Relaxed structures from a DFT study of acetic acid adsorbed on hydroxylated monoclinic HfO2(-111), with 2.3 terminal OH and 2.3 bridging OH per nm²

They can include metastable forms and reference structures, such as a clean host or a free molecule. Learned potentials proposed many of the starting structures, and made any amorphous part.

A slab (C2H16Hf36O80), relaxed in r2SCAN+rVV10 with the first 45 atoms held:
134
Lattice="11.8704 0 0 -4.9449 11.0328 0 0 0 32" pbc="T T F"
H 5.751 0.775 5.004
H 0.148 4.439 5
H 6.411 8.122 5.001
O 6.536 0.742 5.556
O 0.933 4.409 5.553
O 7.196 8.091 5.554
H 7.313 2.317 5.789
H 1.708 5.995 5.787
H -3.897 9.674 5.787
O 7.827 3.063 6.194
O 2.221 6.74 6.193
O -3.384 10.418 6.194
O 10.59 0.437 6.717
O 4.985 4.115 6.717
O -0.62 7.793 6.717
O 4.18 0.523 6.891
O -1.425 4.201 6.891
O 4.84 7.878 6.891
O 1.743 1.992 7.309
Hf 9.5 2.307 7.263
O 8.008 5.67 7.308
Hf 3.895 5.984 7.263
O 2.403 9.348 7.307
Hf -1.71 9.662 7.263
Hf 6.26 0.164 7.485
O 8.253 0.694 7.528
Hf 3.756 2.563 7.468
Hf 0.655 3.841 7.484
O 2.648 4.372 7.528
Hf -1.849 6.241 7.467
Hf 6.92 7.519 7.484
O -2.957 8.05 7.527
Hf 4.416 9.918 7.467
Hf 0.508 0.409 7.787
Hf 6.774 4.087 7.787
Hf 1.168 7.764 7.787
O 5.817 2.115 8.188
O 0.213 5.793 8.187
O 6.478 9.47 8.187
O -0.555 2.245 8.378
O 5.71 5.923 8.378
O 0.104 9.6 8.378
O 8.502 3.201 8.729
O 2.897 6.879 8.728
O -2.708 10.556 8.728
O 3.7 2.789 9.437
O -1.899 6.456 9.438
O 4.369 10.135 9.431
O 6.613 0.159 9.783
O 1.017 3.836 9.81
O 7.286 7.505 9.793
O 0.207 0.298 9.943
O 6.468 3.981 9.942
O 0.867 7.653 9.948
Hf 5.474 1.989 10.313
Hf -0.126 5.665 10.322
Hf 6.163 9.329 10.295
Hf -0.263 2.287 10.544
Hf 6.001 5.964 10.546
Hf 0.393 9.642 10.538
O 4.209 0.412 10.571
O -1.384 4.084 10.591
O 4.882 7.774 10.574
O 9.629 1.682 10.679
Hf 8.511 3.498 10.743
O 4.025 5.361 10.7
Hf 2.915 7.182 10.738
O -1.574 9.031 10.706
Hf -2.7 10.842 10.748
Hf 8.364 0.125 10.97
Hf 2.777 3.783 11.015
Hf -2.824 7.458 11.017
O 2.439 9.167 11.328
O 1.769 1.794 11.355
O 8.03 5.475 11.351
O 7.233 1.953 11.505
O 1.646 5.633 11.536
O -3.975 9.294 11.521
O 4.518 2.954 11.886
O -1.086 6.604 11.892
O 5.202 10.342 11.855
O 0.417 10.006 12.55
O -0.276 2.55 12.583
O 5.994 6.287 12.571
O 8.835 3.517 12.887
O 3.243 7.244 12.889
O -2.411 10.884 12.9
O 8.034 0.01 13.083
O 2.408 3.667 13.144
O -3.173 7.338 13.125
Hf 1.474 1.663 13.486
Hf 7.745 5.371 13.481
Hf 2.143 9.075 13.456
Hf 1.986 5.679 13.715
O 0.886 7.509 13.709
O 5.606 1.413 13.834
Hf 7.591 1.965 13.753
O 6.502 3.81 13.826
O 0.042 5.048 13.847
O 6.255 8.761 13.804
Hf -3.617 9.283 13.812
Hf 5.153 10.578 13.814
Hf 4.463 3.223 13.921
Hf -1.11 6.902 13.94
O 0.239 0.095 13.994
Hf -1.267 3.479 14.039
Hf 5.002 7.164 14.046
Hf -0.61 10.844 14.025
O 9.634 1.579 14.427
O 3.989 5.283 14.409
O -1.538 8.968 14.386
O 3.221 1.619 14.575
O 9.503 5.276 14.566
O 3.909 9.041 14.573
O 0.383 2.627 15.137
O 6.658 6.343 15.122
O 1.074 10.033 15.105
H 7.187 7.084 15.52
H 1.579 10.742 15.543
H 0.92 3.188 15.704
O -3.858 8.648 15.737
O 7.266 1.704 15.796
O 1.708 5.988 15.836
O -0.388 6.785 16.012
H 5.951 2.641 16.148
O 5.129 3.221 16.106
H -3.045 8.581 16.246
H 8.062 1.709 16.333
H 5.441 4.123 16.259
C 0.735 6.495 16.491
C 0.984 6.793 17.94
H 1.422 7.793 17.993
H 1.699 6.091 18.364
H 0.052 6.8 18.499

A slab (H12Hf36O78), relaxed in r2SCAN+rVV10 with the first 45 atoms held:
126
Lattice="11.8704 0 0 -4.9449 11.0328 0 0 0 28" pbc="T T F"
H 5.751 0.775 5.004
H 0.148 4.439 5
H 6.411 8.122 5.001
O 6.536 0.742 5.556
O 0.933 4.409 5.553
O 7.196 8.091 5.554
H 7.313 2.317 5.789
H 1.708 5.995 5.787
H -3.897 9.674 5.787
O 7.827 3.063 6.194
O 2.221 6.74 6.193
O -3.384 10.418 6.194
O 10.59 0.437 6.717
O 4.985 4.115 6.717
O -0.62 7.793 6.717
O 4.18 0.523 6.891
O -1.425 4.201 6.891
O 4.84 7.878 6.891
O 1.743 1.992 7.309
Hf 9.5 2.307 7.263
O 8.008 5.67 7.308
Hf 3.895 5.984 7.263
O 2.403 9.348 7.307
Hf -1.71 9.662 7.263
Hf 6.26 0.164 7.485
O 8.253 0.694 7.528
Hf 3.756 2.563 7.468
Hf 0.655 3.841 7.484
O 2.648 4.372 7.528
Hf -1.849 6.241 7.467
Hf 6.92 7.519 7.484
O -2.957 8.05 7.527
Hf 4.416 9.918 7.467
Hf 0.508 0.409 7.787
Hf 6.774 4.087 7.787
Hf 1.168 7.764 7.787
O 5.817 2.115 8.188
O 0.213 5.793 8.187
O 6.478 9.47 8.187
O -0.555 2.245 8.378
O 5.71 5.923 8.378
O 0.104 9.6 8.378
O 8.502 3.201 8.729
O 2.897 6.879 8.728
O -2.708 10.556 8.728
O 3.698 2.766 9.436
O -1.907 6.443 9.435
O 4.358 10.12 9.435
O 6.613 0.147 9.787
O 1.008 3.825 9.787
O 7.273 7.502 9.787
O 0.205 0.299 9.939
O 6.471 3.977 9.939
O 0.866 7.654 9.938
Hf 5.491 1.977 10.297
Hf -0.114 5.654 10.296
Hf 6.151 9.332 10.297
Hf -0.268 2.276 10.547
Hf 5.998 5.953 10.547
Hf 0.393 9.631 10.547
O 4.225 0.413 10.62
O -1.38 4.09 10.62
O 4.885 7.768 10.62
O 9.626 1.681 10.678
O 4.02 5.359 10.676
O -1.585 9.036 10.678
Hf 8.511 3.495 10.753
Hf 2.906 7.172 10.752
Hf -2.699 10.85 10.752
Hf 8.361 0.118 10.987
Hf 2.755 3.796 10.987
Hf -2.85 7.473 10.987
O 1.77 1.793 11.358
O 8.036 5.471 11.358
O 2.43 9.148 11.358
O 7.237 1.95 11.504
O 1.632 5.628 11.504
O -3.974 9.306 11.504
O 4.551 3.008 11.848
O -1.054 6.686 11.847
O 5.211 10.362 11.848
O -0.279 2.533 12.579
O 5.986 6.21 12.579
O 0.381 9.888 12.579
O 8.802 3.523 12.925
O 3.197 7.201 12.924
O -2.408 10.878 12.924
O 2.424 3.657 13.085
O -3.181 7.335 13.085
O 3.085 11.013 13.085
Hf 1.47 1.679 13.514
Hf 7.735 5.357 13.515
Hf 2.13 9.035 13.514
O 5.595 1.39 13.74
O -0.01 5.068 13.739
O 6.255 8.745 13.739
Hf 7.59 1.925 13.807
Hf 4.494 3.21 13.812
Hf 1.984 5.603 13.807
Hf -1.112 6.888 13.811
Hf -3.62 9.28 13.806
Hf 5.154 10.565 13.811
O 0.242 0.093 14.006
Hf -1.259 3.466 14.038
O 6.507 3.771 14.007
Hf 5.006 7.143 14.038
O 0.902 7.449 14.006
Hf -0.598 10.821 14.038
O 9.663 1.566 14.406
O 4.057 5.244 14.407
O -1.547 8.921 14.406
O 3.263 1.663 14.575
O -2.341 5.34 14.574
O 3.923 9.018 14.574
O 0.418 2.713 15.1
O 6.684 6.391 15.1
O 1.078 10.068 15.1
H 0.933 3.462 15.504
H 7.198 7.142 15.501
H 1.594 10.817 15.502
O 7.303 1.335 15.732
O 1.696 5.011 15.731
O 7.963 8.69 15.732
H 8.087 1.299 16.286
H 2.478 4.974 16.288
H -3.124 8.65 16.285
